Relaxed surfaces of GaN (P4/nmm)

Miller indices refer to the conventional cell with roughly a = 3.7 Å, c = 3.7 Å. A slab's termination, or an adsorbate's site, needn't be the most stable one. Unless it was free, the lattice is the bulk crystal's, which may come from another functional.

A (001) slab (8 Ga and 8 N atoms), relaxed in r2SCAN+rVV10 with the first 8 atoms held:
16
Lattice="3.7001 0 0 0 3.7001 0 0 0 25.8911" pbc="T T F"
N 0.925 0.925 10.488
Ga 2.775 0.925 11.187
Ga 0.925 2.775 11.187
N 2.775 2.775 11.885
N 0.925 0.925 14.006
Ga 2.775 0.925 14.705
Ga 0.925 2.775 14.705
N 2.775 2.775 15.403
N 0.925 0.925 6.965
Ga 2.775 0.925 7.636
Ga 0.925 2.775 7.636
N 2.775 2.775 8.316
N 0.925 0.925 17.575
Ga 2.775 0.925 18.255
Ga 0.925 2.775 18.255
N 2.775 2.775 18.927

A (001) slab (12 Ga and 12 N atoms), relaxed in r2SCAN+rVV10 with the first 8 atoms held:
24
Lattice="3.7001 0 0 0 3.7001 0 0 0 32.9271" pbc="T T F"
N 0.925 0.925 14.006
Ga 2.775 0.925 14.705
Ga 0.925 2.775 14.705
N 2.775 2.775 15.403
N 0.925 0.925 17.524
Ga 2.775 0.925 18.223
Ga 0.925 2.775 18.223
N 2.775 2.775 18.921
N 0.925 0.925 6.964
Ga 2.775 0.925 7.635
Ga 0.925 2.775 7.635
N 2.775 2.775 8.315
N 0.925 0.925 10.488
Ga 2.775 0.925 11.185
Ga 0.925 2.775 11.185
N 2.775 2.775 11.883
N 0.925 0.925 21.045
Ga 2.775 0.925 21.742
Ga 0.925 2.775 21.742
N 2.775 2.775 22.439
N 0.925 0.925 24.612
Ga 2.775 0.925 25.292
Ga 0.925 2.775 25.292
N 2.775 2.775 25.963
